Relaxed structures from a DFT study of gaseous Ni(C2Me2)(CO)2; name: (2-butyne)dicarbonylnickel

They can include metastable forms and fragments. An ion may have rearranged or come apart. Learned potentials proposed many of the starting structures.

The neutral form of Ni(C2Me2)(CO)2 (6 C, 6 H, 1 Ni and 2 O atoms, singlet), relaxed in ωB97X-D3(BJ):
15
pbc="F F F"
Ni 1.011 -0.762 -0.169
C -1.702 0.07 -1.541
C -0.676 0.121 -0.472
C -0.183 0.531 0.619
C -0.169 1.347 1.858
H -1.268 0.354 -2.512
H -2.103 -0.95 -1.647
H -2.539 0.752 -1.321
H -0.12 0.702 2.748
H 0.714 2.004 1.881
H -1.071 1.973 1.93
C 2.38 -0.87 0.99
O 3.236 -0.92 1.74
C 1.2 -1.839 -1.594
O 1.291 -2.513 -2.509

The cation of Ni(C2Me2)(CO)2 (6 C, 6 H, 1 Ni and 2 O atoms, charge +1, doublet), relaxed in ωB97X-D3(BJ):
15
pbc="F F F"
Ni 0.978 -0.415 -0.233
C -1.887 -0.651 -1.288
C -1.085 0.027 -0.253
C -0.587 0.68 0.665
C -0.214 1.543 1.802
H -1.566 -0.354 -2.297
H -1.816 -1.745 -1.196
H -2.941 -0.361 -1.16
H 0.241 0.958 2.614
H 0.487 2.331 1.489
H -1.125 2.023 2.189
C 1.829 -2.032 0.45
O 2.286 -2.97 0.863
C 2.325 0.271 -1.463
O 3.076 0.696 -2.182

The anion of Ni(C2Me2)(CO)2 (6 C, 6 H, 1 Ni and 2 O atoms, charge -1, doublet), relaxed in ωB97X-D3(BJ):
15
pbc="F F F"
Ni 1.038 -0.795 -0.171
C -1.745 0.054 -1.478
C -0.66 0.08 -0.467
C -0.135 0.536 0.599
C -0.163 1.417 1.793
H -1.344 0.269 -2.482
H -2.202 -0.949 -1.529
H -2.543 0.788 -1.258
H -0.061 0.821 2.716
H 0.686 2.119 1.776
H -1.099 2.004 1.86
C 2.292 -1.07 1.06
O 3.143 -1.166 1.859
C 1.337 -1.723 -1.659
O 1.455 -2.385 -2.618

The neutral form of Ni(C2Me2)(CO) (5 C, 6 H, 1 Ni and 1 O atoms, singlet), relaxed in ωB97X-D3(BJ):
13
pbc="F F F"
Ni -1.454 -0.248 -0.484
C 1.286 -1.432 0.223
C 0.365 -0.282 0.078
C -0.04 0.912 0.102
C 0.084 2.375 0.321
H 1.418 -1.949 -0.74
H 0.888 -2.162 0.943
H 2.273 -1.093 0.576
H 1.087 2.636 0.697
H -0.087 2.928 -0.616
H -0.66 2.729 1.052
C -2.327 -1.712 -0.937
O -2.832 -2.7 -1.216

The cation of Ni(C2Me2)(CO) (5 C, 6 H, 1 Ni and 1 O atoms, charge +1, doublet), relaxed in ωB97X-D3(BJ):
13
pbc="F F F"
Ni -1.152 -0.579 -0.419
C 1.702 -1.465 0.263
C 0.837 -0.271 0.2
C 0.281 0.827 0.211
C -0.169 2.229 0.3
H 1.789 -1.951 -0.72
H 1.327 -2.193 0.997
H 2.707 -1.143 0.578
H 0.687 2.844 0.617
H -0.519 2.603 -0.674
H -0.971 2.346 1.044
C -2.783 -1.388 -1.022
O -3.737 -1.859 -1.375

The anion of Ni(C2Me2)(CO) (5 C, 6 H, 1 Ni and 1 O atoms, charge -1, doublet), relaxed in ωB97X-D3(BJ):
13
pbc="F F F"
Ni -1.61 -0.451 -0.535
C 1.437 -1.188 0.269
C 0.186 -0.416 -0.001
C -0.3 0.796 0.013
C 0.154 2.189 0.329
H 1.767 -1.732 -0.633
H 1.271 -1.949 1.051
H 2.274 -0.539 0.599
H 1.216 2.232 0.649
H 0.039 2.851 -0.547
H -0.458 2.632 1.134
C -2.656 -1.753 -1.009
O -3.316 -2.672 -1.32
